Relaxed crystal structures

NaInTe2 (I-42d), relaxed in HSE06+D3:
{"group": "I-42d", "cell": {"a": 7.291, "c": 10.469}, "sites": [["Na", "4a", 0, 0, 0], ["In", "4b", 0, 0, 0.5], ["Te", "8d", 0.2797, 0.25, 0.125]]}

CsRbIn2Te4 (I-4), relaxed in HSE06+D3:
{"group": "I-4", "cell": {"a": 8.36, "c": 8.985}, "sites": [["Cs", "2a", 0, 0, 0], ["Rb", "2c", 0, 0.5, 0.25], ["In", "2b", 0, 0, 0.5], ["In", "2d", 0, 0.5, 0.75], ["Te", "8g", 0.1705, 0.2459, 0.6304]]}

Cd2ZnBeTe4 (I-4), relaxed in HSE06+D3:
{"group": "I-4", "cell": {"a": 6.152, "c": 12.008}, "sites": [["Cd", "2a", 0, 0, 0], ["Cd", "2c", 0, 0.5, 0.25], ["Zn", "2b", 0, 0, 0.5], ["Be", "2d", 0, 0.5, 0.75], ["Te", "8g", 0.2123, 0.2648, 0.6313]]}

Cd2ZnBeTe4 (I-42m), relaxed in HSE06+D3:
{"group": "I-42m", "cell": {"a": 6.066, "c": 12.411}, "sites": [["Zn", "2a", 0, 0, 0], ["Be", "2b", 0, 0, 0.5], ["Cd", "4d", 0, 0.5, 0.25], ["Te", "8i", 0.2652, 0.2652, 0.1095]]}

CaCd2ZnTe4 (I-4), relaxed in HSE06+D3:
{"group": "I-4", "cell": {"a": 6.45, "c": 13.07}, "sites": [["Cd", "2a", 0, 0, 0], ["Cd", "2c", 0, 0.5, 0.25], ["Zn", "2b", 0, 0, 0.5], ["Ca", "2d", 0, 0.5, 0.75], ["Te", "8g", 0.2512, 0.2253, 0.6144]]}

LiCd2InTe4 (I-4), relaxed in HSE06+D3:
{"group": "I-4", "cell": {"a": 6.346, "c": 12.7}, "sites": [["Cd", "2a", 0, 0, 0], ["Cd", "2c", 0, 0.5, 0.25], ["In", "2b", 0, 0, 0.5], ["Li", "2d", 0, 0.5, 0.75], ["Te", "8g", 0.2376, 0.2582, 0.6295]]}
